Relaxed structures: amorphous Si65Al29Y6 oxynitride with 6% N

A learned potential made each cell by melting and quenching, and set its density. DFT then relaxed only the atoms.

A cell of the glass (Al9N3O50Si19Y2), relaxed in r2SCAN:
83
Lattice="10.4566 0 0 0 10.4566 0 0 0 10.4566" pbc="T T T"
O 5.98 4.031 0.328
O 1.979 4.94 0.5
Y 10.356 7.531 0.629
O 3.842 0.055 0.713
N 0.241 3.272 0.723
Si 4.36 7.084 0.67
O 8.403 8.346 0.926
Si 7.01 9.04 0.9
O 3.041 7.976 1.009
Si 9.523 2.065 1.145
O 2.921 2.474 1.063
O 5.62 8.09 1.296
Si 1.781 3.587 1.439
N 1.218 9.812 1.405
O 8.095 2.698 1.494
Si 2.898 9.508 1.541
Al 7.026 4.053 1.72
O 4.374 5.935 1.804
O 7.833 5.57 2.188
O 10.32 6.479 2.432
O 9.93 1.163 2.505
O 6.815 9.733 2.541
Si 0.519 10.448 2.884
O 1.769 3.79 3.008
O 3.797 9.545 3.043
Al 5.374 8.527 3.112
N 5.763 4.087 3.2
Si 9.086 5.801 3.175
Si 4.92 5.543 3.291
O 10.338 9.195 3.749
O 1.685 0.63 3.804
O 5.663 6.919 3.832
O 6.173 1.446 3.882
Si 6.955 0.072 4.018
O 9.3 4.487 4.056
Al 3.309 0.584 4.239
O 3.854 2.341 4.212
Si 5.452 2.853 4.272
Al 2.665 3.71 4.424
O 3.623 5.334 4.388
O 8.931 7.063 4.502
O 1.35 7.121 4.679
O 5.955 9.318 4.732
Si 10.408 7.908 4.751
O 8.216 0.194 4.966
Al 2.798 6.632 5.444
Al 9.214 4.189 5.741
O 3.928 7.906 5.702
O 3.929 0.104 5.782
O 5.702 3.317 5.801
O 2.076 3.603 6.02
Si 4.74 9.229 6.025
O 8.845 2.544 6.12
Y 7.202 7.186 6.141
O 7.705 5.037 6.332
O 10.315 8.304 6.348
Si 8.505 1.035 6.429
O 0.003 5.076 6.562
Si 6.335 4.321 6.905
O 9.763 0.256 7.115
Si 1.415 4.583 7.114
O 5.507 5.772 7.057
O 2.589 5.886 7.117
O 5.692 8.901 7.278
O 7.219 0.745 7.351
Si 9.789 9.167 7.614
O 8.216 8.61 7.759
Al 4.098 5.813 8.21
O 6.488 3.528 8.281
Al 6.895 9.784 8.285
O 1.219 4.006 8.599
O 4.088 4.25 8.852
O 0.142 9.131 9.038
O 2.072 0.929 9.506
Si 5.324 3.427 9.469
O 4.703 1.913 9.622
O 4.461 6.867 9.565
O 10.177 5.831 9.838
Si 0.632 4.542 10.036
O 6.644 9.79 10.006
Al 0.636 0.119 10.067
O 9.614 0.951 10.414
Si 3.35 1.405 10.361

A cell of the glass (Al8N3O47Si19Y), relaxed in r2SCAN:
78
Lattice="10.2457 0 0 0 10.2457 0 0 0 10.2457" pbc="T T T"
Si 1.922 2.104 0.198
Si 3.483 0.323 0.553
O 1.329 3.519 0.615
Al 1.837 8.02 0.588
N 1.871 5.963 0.685
Si 7.654 1.865 0.853
Si 7.982 4.873 1.137
Si 3.56 6.016 1.15
O 9.561 5.229 1.229
O 7.712 3.342 1.519
Si 0.854 4.825 1.503
O 4.686 10.101 1.506
N 2.353 1.197 1.593
O 3.478 7.615 1.607
O 0.838 8.478 1.914
O 7.731 0.844 2.092
O 4.086 5.098 2.327
O 7.151 5.691 2.296
Al 4.214 8.87 2.623
O 0.985 4.57 3.073
Si 2.883 1.58 3.153
Si 0.198 8.559 3.338
Si 8.111 0.277 3.545
O 4.088 2.576 3.495
O 9.642 9.929 3.541
O 7.119 9.279 3.762
O 3.194 10.238 3.844
Al 4.317 4.291 3.857
Si 7.237 5.481 3.906
O 4.909 7.991 3.882
O 1.625 2.11 4.019
O 9.776 7.243 3.991
O 8.528 4.66 4.331
Al 10.201 4.427 4.458
O 5.984 4.617 4.638
Si 6.298 8.232 4.645
O 1.429 8.536 4.618
O 7.977 1.299 4.741
O 7.136 6.864 4.711
O 3.407 4.958 5.19
Si 2.437 9.682 5.252
O 10.022 2.884 5.463
Al 0.39 7.202 5.511
Si 1.244 2.138 5.586
O 0.88 5.476 5.68
O 1.588 0.603 6.013
O 6.044 8.753 6.144
Al 8.398 2.158 6.151
Si 2.323 4.811 6.348
O 3.407 8.952 6.262
O 2.083 3.177 6.506
Al 6.419 4.471 6.523
O 6.843 2.784 6.757
O 0.012 8.061 6.908
O 7.741 5.369 7.18
Si 4.789 8.829 7.173
O 9.22 1.548 7.534
O 5.089 4.652 7.674
N 2.589 5.552 7.856
O 4.693 7.373 7.907
O 4.959 10.165 8.024
Si 4.216 5.873 8.341
Y 5.376 1.964 8.377
Si 9.855 8.234 8.453
O 9.975 5.166 8.619
Si 8.45 5.731 8.572
O 8.536 7.356 8.764
Si 9.751 1.074 8.952
O 9.637 9.713 8.989
Al 1.247 5.851 9.086
O 1.048 1.518 9.227
O 0.875 7.61 9.31
O 3.494 1.733 9.8
O 7.56 5.196 9.854
O 4.351 5.82 9.979
O 6.403 1.746 10.118
O 2.7 9.376 10.095
O 9 1.688 10.228

A cell of the glass (Al9N3O50Si19Y2), relaxed in r2SCAN:
83
Lattice="10.4566 0 0 0 10.4566 0 0 0 10.4566" pbc="T T T"
O 7.641 1.849 0.14
Al 5.691 5.294 0.133
N 9.551 6.07 0.065
Si 0.089 4.616 0.345
O 6.866 6.707 0.286
Al 6.288 8.501 0.274
O 4.123 5.885 0.475
O 1.645 4.998 0.572
O 2.064 7.519 0.752
O 4.974 1.161 1.082
Al 6.389 2.343 1.148
Si 2.693 6.072 1.141
Si 8.284 6.579 1.165
Si 1.853 9.025 1.281
O 6.168 4.117 1.378
O 9.966 3.864 1.609
O 8.567 8.096 1.648
O 5.392 8.382 1.739
O 0.417 9.298 1.914
O 3.02 9.376 2.318
O 7.943 5.768 2.574
Si 4.802 1.173 2.744
O 2.73 5.957 2.773
Si 9.619 8.731 2.765
Si 4.45 8.875 2.915
O 3.343 1.721 3.07
N 6.106 2.249 3.084
Al 10.02 3.28 3.244
Al 6.21 4.229 3.195
O 8.744 2.156 3.545
O 5.075 10.239 3.53
O 10.082 7.429 3.618
O 8.936 9.83 3.662
O 1.049 2.656 3.76
O 5.044 5.28 3.857
Si 3.751 6.189 4.002
Al 8.983 6.201 3.966
O 4.174 7.757 4.068
Si 2.398 2.1 4.325
Si 7.339 2.096 4.294
O 9.636 4.64 4.405
O 7.136 3.74 4.788
O 3.245 3.268 5.095
Al 8.815 10.305 5.339
O 2.293 0.904 5.4
O 2.896 5.845 5.44
N 7.298 0.966 5.529
O 8.099 6.266 5.647
Al 8.46 4.456 5.736
O 1.239 8.978 5.814
O 10.182 0.645 6.072
Si 2.915 4.341 6.211
O 8.543 8.812 6.204
Si 1.202 0.073 6.273
Si 7.845 7.533 6.762
O 1.485 4.061 6.936
Si 6.562 1.06 7.049
Y 1.877 7.47 6.963
O 9.256 3.959 7.146
O 6.267 7.787 7.063
O 5.904 2.54 7.207
O 4.058 4.442 7.319
O 3.697 8.302 7.4
O 5.334 10.387 7.382
Si 5.173 8.759 7.747
O 1.664 0.121 7.886
Si 0.174 4.311 7.873
O 0.333 5.968 8.056
O 7.636 0.768 8.202
Si 4.988 3.434 8.223
O 8.442 7.057 8.203
O 0.286 8.273 8.899
O 4.076 2.393 9.045
Si 9.829 6.933 9.026
O 5.877 4.402 9.136
Al 0.62 10.006 9.202
O 0.148 3.764 9.389
O 5.147 8.833 9.396
Y 3.819 0.402 9.453
O 9.731 0.426 9.711
Si 8.136 0.56 9.748
O 7.449 9.686 10.332
O 1.969 10.008 10.424

A cell of the glass (Al9N3O50Si19Y2), relaxed in r2SCAN:
83
Lattice="10.4566 0 0 0 10.4566 0 0 0 10.4566" pbc="T T T"
O 2.243 9.617 -0.001
Si 10.195 2.571 0.059
Si 3.701 10.386 0.064
O 3.627 1.544 0.188
Y 2.18 5.703 0.184
O 8.563 2.314 0.266
N 7.856 9.523 0.274
Al 7.459 0.843 0.561
O 10.214 4.171 0.584
O 0.486 1.614 1.085
O 7.588 4.503 1.149
O 6.309 7.356 1.072
Al 4.566 7.877 1.235
O 0.037 9.113 1.25
Al 7.786 6.345 1.483
N 4.467 9.751 1.494
Si 8.913 9.316 1.583
O 6.259 1.328 1.708
Si 9.079 4.166 1.836
O 8.726 0.348 2.172
O 3.663 6.704 2.192
O 9.144 5.676 2.422
O 1.209 6.311 2.475
O 8.629 7.944 2.453
Si 5.125 0.587 2.564
Al 10.059 1.432 2.619
O 9.423 3.029 2.863
O 4.065 1.816 3.045
Al 10.082 6.977 3.189
Si 2.62 6.063 3.311
O 3.028 4.438 3.407
Si 4.04 3.208 3.899
O 5.518 3.871 3.969
O 5.755 10.419 3.978
O 0.119 0.675 4.075
O 0.047 8.503 4.398
O 7.963 4.478 4.589
O 10.171 6.104 4.803
O 2.404 6.766 4.76
O 7.168 1.988 4.869
Si 9.859 9.985 4.916
Si 6.748 3.534 4.973
O 8.225 10.02 4.952
Si 6.827 0.427 5.149
O 3.739 2.811 5.456
Al 0.87 7.246 5.455
Al 9.113 5.059 5.698
O 6.373 3.892 6.54
O 10.322 10.122 6.478
O 3.474 0.472 6.607
O 6.278 0.354 6.68
Si 3.337 2.088 6.822
O 10.071 4.131 6.838
O 8.081 5.946 6.926
O 0.231 7.586 7.091
O 1.919 2.733 7.216
O 4.275 8.148 7.315
Si 6.843 5.047 7.577
Si 0.469 9.153 7.587
Si 3.592 9.623 7.635
O 2.048 9.216 7.709
Si 0.734 3.595 7.89
O 5.502 5.89 7.979
Al 5.697 0.883 8.246
O 4.358 2.338 8.154
Si 4.983 7.329 8.54
O 1.038 5.006 8.661
Y 9.662 6.114 8.656
O 7.645 4.44 8.858
O 6.383 8.1 8.898
O 0.098 2.533 8.96
N 4.434 10.159 8.987
O 10.357 9.453 9.066
O 6.716 1.544 9.476
Si 4.048 2.883 9.83
O 2.817 3.855 9.947
O 4.101 7.208 9.956
O 0.864 7.296 9.994
Al 7.059 3.35 10.138
O 5.359 3.65 10.283
O 8.358 6.921 10.302
Si 7.202 8.1 10.255
Si 0.824 8.886 10.319

A cell of the glass (Al8N3O47Si19Y), relaxed in r2SCAN:
78
Lattice="10.2457 0 0 0 10.2457 0 0 0 10.2457" pbc="T T T"
N 2.942 5.134 -0.001
O 5.884 9.374 0.136
O 3.214 8.049 0.173
O 5.119 6.209 0.631
O 5.089 3.507 0.715
O 1.827 2.572 0.757
Si 2.1 0.925 0.883
Si 3.566 6.722 0.926
O 3.666 0.676 1.098
Si 1.999 4.091 1.186
O 8.374 6.198 1.198
O 0.57 4.866 1.303
Al 5.222 0.082 1.568
O 6.358 1.387 1.62
O 0.423 7.495 1.626
Si 9.921 6.127 1.794
O 1.159 0.168 1.918
Si 5.91 2.848 2.01
O 7.11 3.836 2.373
O 3.179 6.691 2.446
O 2.812 4.171 2.574
Al 7.521 5.457 2.675
Al 0.652 8.947 2.667
O 5.322 9.551 3.166
O 4.811 2.701 3.251
O 9.32 5.71 3.348
O 9.276 9.102 3.296
O 6.421 6.27 3.628
Si 3.324 3.118 3.692
O 2.129 2.002 3.758
O 1.82 8.402 3.865
Si 2.599 7.022 3.957
O 0.044 3.57 4.281
O 1.498 5.836 4.339
O 7.426 0.301 4.576
Si 0.076 5.162 4.585
Si 6.008 9.775 4.586
Si 0.768 2.169 4.677
Si 8.91 9.805 4.682
N 10.117 0.756 5.049
Al 5.565 6.748 5.003
O 3.849 6.884 4.952
O 3.406 3.675 5.235
O 6.179 8.374 5.455
O 5.086 0.456 5.665
O 8.765 8.746 5.9
O 9.727 5.538 6.035
N 1.328 2.293 6.315
Si 0.742 0.67 6.544
O 6.514 6.115 6.502
O 2.048 9.943 6.52
Si 2.79 3.04 6.615
O 6.264 3.386 6.596
Al 3.656 0.139 6.748
Al 7.531 7.867 6.762
Al 5.649 1.821 6.864
O 3.851 1.895 7.168
Si 6.64 4.719 7.411
Si 9.415 5.649 7.64
O 10.051 0.406 7.813
O 2.747 4.127 7.782
O 8.189 4.592 7.936
O 2.936 6.703 8.041
O 8.688 7.057 8.013
O 6.083 0.857 8.224
O 6.684 8.53 8.195
O 4.125 9.372 8.165
O 0.546 5.385 8.496
Si 2.189 5.412 8.56
O 5.581 4.827 8.681
O 1.02 8.434 8.672
Al 2.726 8.277 8.762
Si 5.68 9.662 8.788
Si 0.323 9.807 9.118
O 1.613 0.435 9.646
Y 7.928 8.031 10.044
O 9.289 9.534 10.045
Si 4.811 4.798 10.094

A cell of the glass (Al8N4O47Si19Y2), relaxed in r2SCAN:
80
Lattice="10.3491 0 0 0 10.3491 0 0 0 10.3491" pbc="T T T"
O 6.282 1.506 0.059
Y 6.699 7.831 0.135
O 10.271 9.716 0.188
O 9.11 7.526 0.275
O 3.783 1.338 0.379
O 5.312 9.39 0.397
Si 9.399 5.883 0.458
O 7.784 5.612 0.664
Si 5.156 0.581 0.797
Al 6.385 4.704 1.08
O 5.317 6.208 1.069
Si 9.412 8.856 1.226
O 7.866 9.407 1.367
O 0.017 5.72 1.733
O 3.318 7.763 2.115
Si 4.239 6.438 2.307
O 6.618 3.696 2.433
O 3.483 5.033 2.412
O 5.48 0.629 2.465
O 10.05 8.58 2.633
Al 7.101 10.086 2.846
O 2.819 0.028 2.855
O 9.171 3.963 3.183
Si 0.025 5.045 3.221
Si 3.028 8.861 3.294
O 8.166 0.867 3.542
O 1.326 4.111 3.469
O 3.587 2.646 3.551
Si 2.919 4.078 3.609
Al 4.068 0.972 3.711
Si 7.642 3.994 3.66
O 5.066 6.669 3.66
O 6.764 8.652 3.754
Al 0.095 7.948 4.197
O 10.268 6.229 4.288
O 1.876 8.237 4.318
O 7.257 5.366 4.379
Si 5.535 7.984 4.51
N 4.201 9.056 4.574
O 7.51 2.939 4.963
O 3.3 4.867 5.046
Si 8.083 1.349 5.068
O 4.279 1.231 5.638
O 10.049 8.921 5.567
O 9.537 1.182 5.788
Al 2.737 8.904 5.809
O 6.948 0.558 5.859
O 5.8 7.347 6.04
N 1.831 0.179 6.179
Y 6.431 4.844 6.195
Si 0.091 10.286 6.32
Si 2.896 1.438 6.547
O 2.375 2.995 6.534
Si 2.978 4.504 6.581
Al 5.613 0.785 6.919
N 3.313 7.756 7.176
O 4.378 4.719 7.414
Si 5.02 7.969 7.391
O 1.851 5.374 7.504
O 5.416 9.502 7.603
O 10.035 3.357 7.69
O 7.792 4.998 7.706
O 6.086 2.276 7.816
O 10.145 10.024 7.921
O 3.649 1.335 8.016
Si 2.348 6.926 8.313
Si 8.894 4.15 8.515
O 5.592 6.965 8.611
Al 0.963 4.039 8.673
O 1.178 7.925 8.843
Al 4.675 5.437 9.059
Si 0.707 9.499 9.141
Si 6.495 2.666 9.31
O 1.975 0.097 9.367
Si 2.807 1.466 9.444
O 2.054 2.888 9.405
O 8.023 3.116 9.469
N 9.995 5.053 9.501
O 3.155 6.17 9.491
O 5.628 4.08 9.866
